Relaxed crystal structures

Sc3TeSe (P21/m), relaxed in r2SCAN:
{"group": "P2_1/m", "cell": {"a": 6.432, "b": 3.93, "c": 8.971, "beta": 95.42}, "sites": [["Sc", "2e", 0.0225, 0.25, 0.1726], ["Sc", "2e", 0.5227, 0.25, 0.1757], ["Sc", "2e", 0.6921, 0.25, 0.5806], ["Te", "2e", 0.2049, 0.25, 0.6563], ["Se", "2e", 0.7383, 0.25, 0.9285]]}

Sc6TeSe3 (P21/m), relaxed in r2SCAN:
{"group": "P2_1/m", "cell": {"a": 11.432, "b": 3.799, "c": 11.263, "beta": 113.84}, "sites": [["Sc", "2e", 0.0361, 0.25, 0.3901], ["Sc", "2e", 0.1268, 0.25, 0.9498], ["Sc", "2e", 0.3919, 0.25, 0.5234], ["Sc", "2e", 0.5713, 0.25, 0.9125], ["Sc", "2e", 0.7197, 0.25, 0.2734], ["Sc", "2e", 0.7666, 0.25, 0.7533], ["Te", "2e", 0.4415, 0.25, 0.2873], ["Se", "2e", 0.0526, 0.25, 0.1541], ["Se", "2e", 0.3368, 0.25, 0.9076], ["Se", "2e", 0.7864, 0.25, 0.5279]]}

Sc5Te4Se (C2/m), relaxed in r2SCAN:
{"group": "C2/m", "cell": {"a": 13.628, "b": 4.112, "c": 10.037, "beta": 119.35}, "sites": [["Sc", "4i", 0.1807, 0, 0.2695], ["Sc", "4i", 0.4189, 0, 0.086], ["Sc", "2c", 0, 0, 0.5], ["Te", "4i", 0.1963, 0, 0.8069], ["Te", "4i", 0.3932, 0, 0.5927], ["Se", "2a", 0, 0, 0]]}
